Relaxed structures from a DFT study of C on Al's site next to a vacancy of Al in Al2O3 (R-3c)

They can include metastable forms, forms that only their symmetry keeps from distorting, and reference structures, such as a clean host or a free molecule. Many lattices were held, and may come from another functional. Learned potentials proposed many of the starting structures, and made any amorphous part.

A supercell with the defect (30 Al, 1 C and 48 O atoms, charge -2), relaxed in r2SCAN:
79
Lattice="4.7596 8.2438 0 9.5191 0 0 4.7596 -2.7479 -8.6642" pbc="T T T"
Al 14.281 5.495 -8.594
Al 9.524 0.033 -8.38
Al 14.281 -0.001 -8.411
Al 11.871 4.107 -8.38
Al 16.689 4.102 -8.38
O 10.454 -1.386 -7.677
O 14.995 4.006 -7.676
O 12.634 5.623 -7.677
O 5.69 -1.369 -7.624
O 7.885 -0.093 -7.598
O 12.631 -0.121 -7.623
O 10.277 1.497 -7.575
O 15.001 1.489 -7.623
O 8.059 2.717 -7.576
O 12.799 2.75 -7.599
O 10.227 4.028 -7.576
O 17.399 5.585 -7.598
Al 7.087 1.328 -6.736
Al 11.968 1.349 -6.735
Al 9.511 5.565 -6.735
Al 11.836 -1.493 -6.215
Al 7.279 -1.374 -6.215
Al 9.522 2.747 -6.24
Al 14.213 2.864 -6.216
O 3.959 -1.616 -5.465
O 6.563 0.109 -5.465
O 13.286 1.504 -5.464
O 11.205 0.099 -5.421
O 8.663 1.391 -5.391
O 6.387 2.613 -5.422
O 11.126 2.68 -5.392
O 8.778 4.168 -5.392
O 10.976 5.528 -5.421
O 8.801 -1.401 -5.296
O 13.475 4.195 -5.295
O 15.812 5.446 -5.294
Al 9.579 0.007 -4.565
Al 7.121 4.068 -4.565
Al 11.867 4.166 -4.565
Al 14.282 5.495 -4.292
Al 7.16 1.278 -4.21
Al 11.974 1.436 -4.209
Al 9.432 5.526 -4.209
O 3.474 -0.005 -3.263
C 4.763 -0.002 -3.286
O 5.404 1.117 -3.261
O 10.31 1.265 -3.261
O 7.843 2.807 -3.262
O 10.411 4.171 -3.262
O 10.169 7.128 -3.26
O 8.041 0.03 -3.167
O 12.613 2.825 -3.166
O 5.669 4.063 -3.223
O 7.91 5.387 -3.166
O 12.589 5.425 -3.222
O 15.066 6.997 -3.223
Al 9.521 2.747 -2.431
Al 4.722 2.73 -2.32
Al 7.176 6.843 -2.32
Al 11.907 6.912 -2.32
Al 9.548 -0.011 -1.949
Al 7.12 4.104 -1.949
Al 11.897 4.148 -1.949
O 1.673 -0.105 -1.12
O 8.82 1.478 -1.099
O 6.218 2.727 -1.119
O 10.972 2.774 -1.099
O 4.03 4.02 -1.064
O 8.775 3.988 -1.099
O 6.405 5.597 -1.064
O 11.156 5.618 -1.12
O 13.372 6.867 -1.064
O 6.401 -0.123 -0.968
O 4.048 1.478 -0.968
O 8.598 6.885 -0.967
Al 2.343 1.404 -0.229
Al 7.188 1.392 -0.228
Al 9.515 5.446 -0.228
Al 4.762 5.495 -0.226

A supercell with the defect (30 Al, 1 C and 48 O atoms, charge -2), relaxed in HSE06:
79
Lattice="4.7596 8.2438 0 9.5191 0 0 4.7596 -2.7479 -8.6642" pbc="T T T"
Al 14.281 5.495 -8.593
Al 9.525 0.032 -8.379
Al 14.281 -0.001 -8.412
Al 11.871 4.107 -8.379
Al 16.688 4.102 -8.378
O 10.455 -1.387 -7.678
O 14.994 4.005 -7.677
O 12.634 5.624 -7.677
O 5.691 -1.368 -7.626
O 7.886 -0.093 -7.598
O 12.632 -0.122 -7.624
O 10.278 1.497 -7.576
O 14.999 1.489 -7.624
O 8.059 2.717 -7.576
O 12.798 2.751 -7.599
O 10.227 4.028 -7.576
O 17.398 5.585 -7.598
Al 7.086 1.328 -6.738
Al 11.968 1.348 -6.738
Al 9.511 5.566 -6.739
Al 11.836 -1.496 -6.213
Al 7.282 -1.373 -6.213
Al 9.522 2.747 -6.239
Al 14.21 2.865 -6.214
O 3.959 -1.621 -5.468
O 6.568 0.111 -5.468
O 13.281 1.506 -5.467
O 11.206 0.098 -5.422
O 8.665 1.391 -5.391
O 6.386 2.613 -5.422
O 11.125 2.681 -5.392
O 8.777 4.167 -5.392
O 10.976 5.53 -5.422
O 8.803 -1.401 -5.293
O 13.474 4.196 -5.292
O 15.812 5.445 -5.291
Al 9.581 0.007 -4.565
Al 7.12 4.066 -4.565
Al 11.866 4.167 -4.565
Al 14.282 5.494 -4.291
Al 7.163 1.277 -4.211
Al 11.973 1.439 -4.211
Al 9.429 5.524 -4.211
O 3.479 -0.005 -3.262
C 4.762 -0.001 -3.284
O 5.401 1.112 -3.262
O 10.31 1.265 -3.262
O 7.843 2.807 -3.263
O 10.411 4.171 -3.263
O 10.166 7.134 -3.261
O 8.04 0.03 -3.165
O 12.614 2.825 -3.165
O 5.67 4.062 -3.222
O 7.91 5.388 -3.165
O 12.587 5.425 -3.221
O 15.067 6.999 -3.222
Al 9.521 2.747 -2.433
Al 4.722 2.732 -2.319
Al 7.175 6.842 -2.32
Al 11.909 6.911 -2.319
Al 9.548 -0.011 -1.948
Al 7.12 4.103 -1.949
Al 11.897 4.149 -1.948
O 1.673 -0.105 -1.121
O 8.82 1.478 -1.1
O 6.218 2.727 -1.12
O 10.972 2.775 -1.099
O 4.03 4.02 -1.064
O 8.774 3.988 -1.1
O 6.405 5.597 -1.064
O 11.156 5.618 -1.12
O 13.372 6.867 -1.063
O 6.402 -0.124 -0.966
O 4.048 1.479 -0.966
O 8.597 6.885 -0.965
Al 2.343 1.404 -0.23
Al 7.187 1.392 -0.229
Al 9.515 5.446 -0.229
Al 4.762 5.495 -0.227

A supercell with the defect (30 Al, 1 C and 48 O atoms, charge -2), relaxed in PBEsol:
79
Lattice="4.7596 8.2438 0 9.5191 0 0 4.7596 -2.7479 -8.6642" pbc="T T T"
Al 14.281 5.495 -8.596
Al 9.527 0.033 -8.379
Al 14.281 -0.001 -8.405
Al 11.87 4.109 -8.379
Al 16.687 4.1 -8.378
O 10.453 -1.389 -7.67
O 14.993 4.008 -7.669
O 12.636 5.624 -7.67
O 5.695 -1.37 -7.62
O 7.884 -0.094 -7.6
O 12.628 -0.125 -7.618
O 10.279 1.5 -7.576
O 14.998 1.494 -7.617
O 8.06 2.714 -7.576
O 12.8 2.749 -7.601
O 10.224 4.029 -7.576
O 17.398 5.587 -7.6
Al 7.089 1.326 -6.733
Al 11.968 1.352 -6.732
Al 9.508 5.564 -6.733
Al 11.835 -1.488 -6.215
Al 7.275 -1.377 -6.215
Al 9.522 2.746 -6.242
Al 14.217 2.862 -6.216
O 3.963 -1.604 -5.46
O 6.551 0.106 -5.46
O 13.294 1.495 -5.459
O 11.204 0.1 -5.42
O 8.659 1.391 -5.394
O 6.39 2.613 -5.42
O 11.128 2.676 -5.396
O 8.78 4.172 -5.395
O 10.975 5.527 -5.419
O 8.803 -1.404 -5.301
O 13.477 4.197 -5.3
O 15.81 5.447 -5.298
Al 9.573 0.007 -4.565
Al 7.124 4.072 -4.565
Al 11.87 4.161 -4.566
Al 14.282 5.494 -4.286
Al 7.155 1.281 -4.206
Al 11.974 1.43 -4.206
Al 9.437 5.529 -4.206
O 3.47 -0.006 -3.262
C 4.762 -0.002 -3.286
O 5.405 1.12 -3.261
O 10.312 1.263 -3.259
O 7.841 2.806 -3.26
O 10.411 4.173 -3.261
O 10.171 7.126 -3.26
O 8.044 0.033 -3.167
O 12.609 2.826 -3.167
O 5.667 4.066 -3.224
O 7.911 5.383 -3.166
O 12.592 5.425 -3.223
O 15.065 6.995 -3.223
Al 9.521 2.747 -2.432
Al 4.722 2.728 -2.325
Al 7.178 6.843 -2.325
Al 11.906 6.913 -2.324
Al 9.548 -0.011 -1.945
Al 7.12 4.103 -1.946
Al 11.897 4.149 -1.946
O 1.675 -0.106 -1.119
O 8.822 1.479 -1.098
O 6.217 2.726 -1.118
O 10.97 2.776 -1.096
O 4.03 4.018 -1.064
O 8.774 3.985 -1.097
O 6.407 5.598 -1.065
O 11.156 5.62 -1.118
O 13.37 6.868 -1.063
O 6.397 -0.123 -0.977
O 4.05 1.474 -0.977
O 8.601 6.889 -0.976
Al 2.345 1.405 -0.232
Al 7.188 1.389 -0.231
Al 9.512 5.447 -0.231
Al 4.762 5.495 -0.229

A supercell with the defect (30 Al, 1 C and 48 O atoms, charge -2), relaxed in RPBE:
79
Lattice="4.7596 8.2438 0 9.5191 0 0 4.7596 -2.7479 -8.6642" pbc="T T T"
Al 14.281 5.495 -8.591
Al 9.528 0.031 -8.376
Al 14.281 -0.001 -8.406
Al 11.871 4.11 -8.377
Al 16.686 4.1 -8.376
O 10.448 -1.389 -7.661
O 14.996 4.013 -7.66
O 12.639 5.619 -7.66
O 5.692 -1.369 -7.62
O 7.886 -0.091 -7.599
O 12.63 -0.123 -7.618
O 10.283 1.495 -7.575
O 14.999 1.491 -7.617
O 8.055 2.714 -7.575
O 12.797 2.749 -7.599
O 10.226 4.033 -7.575
O 17.4 5.584 -7.598
Al 7.086 1.324 -6.732
Al 11.971 1.35 -6.731
Al 9.508 5.567 -6.732
Al 11.837 -1.489 -6.214
Al 7.275 -1.375 -6.213
Al 9.522 2.746 -6.242
Al 14.216 2.861 -6.214
O 3.966 -1.592 -5.459
O 6.538 0.103 -5.459
O 13.304 1.485 -5.458
O 11.204 0.095 -5.418
O 8.661 1.389 -5.395
O 6.385 2.615 -5.418
O 11.129 2.679 -5.396
O 8.778 4.171 -5.396
O 10.979 5.529 -5.417
O 8.806 -1.403 -5.308
O 13.474 4.199 -5.307
O 15.809 5.443 -5.306
Al 9.574 0.006 -4.567
Al 7.123 4.072 -4.566
Al 11.87 4.163 -4.566
Al 14.282 5.494 -4.29
Al 7.153 1.279 -4.207
Al 11.977 1.429 -4.207
Al 9.436 5.532 -4.207
O 3.467 -0.006 -3.261
C 4.762 -0.001 -3.285
O 5.406 1.123 -3.261
O 10.316 1.266 -3.26
O 7.841 2.802 -3.261
O 10.407 4.174 -3.261
O 10.173 7.123 -3.26
O 8.039 0.032 -3.169
O 12.613 2.822 -3.168
O 5.662 4.067 -3.224
O 7.912 5.388 -3.168
O 12.596 5.43 -3.224
O 15.067 6.989 -3.224
Al 9.522 2.747 -2.434
Al 4.722 2.729 -2.324
Al 7.178 6.843 -2.324
Al 11.907 6.912 -2.323
Al 9.549 -0.012 -1.947
Al 7.119 4.103 -1.947
Al 11.898 4.15 -1.947
O 1.675 -0.102 -1.119
O 8.82 1.475 -1.098
O 6.22 2.724 -1.118
O 10.975 2.776 -1.097
O 4.027 4.022 -1.064
O 8.771 3.99 -1.098
O 6.405 5.594 -1.065
O 11.153 5.618 -1.118
O 13.375 6.868 -1.063
O 6.394 -0.118 -0.98
O 4.047 1.469 -0.981
O 8.607 6.888 -0.98
Al 2.346 1.405 -0.23
Al 7.187 1.389 -0.23
Al 9.512 5.448 -0.23
Al 4.762 5.495 -0.228
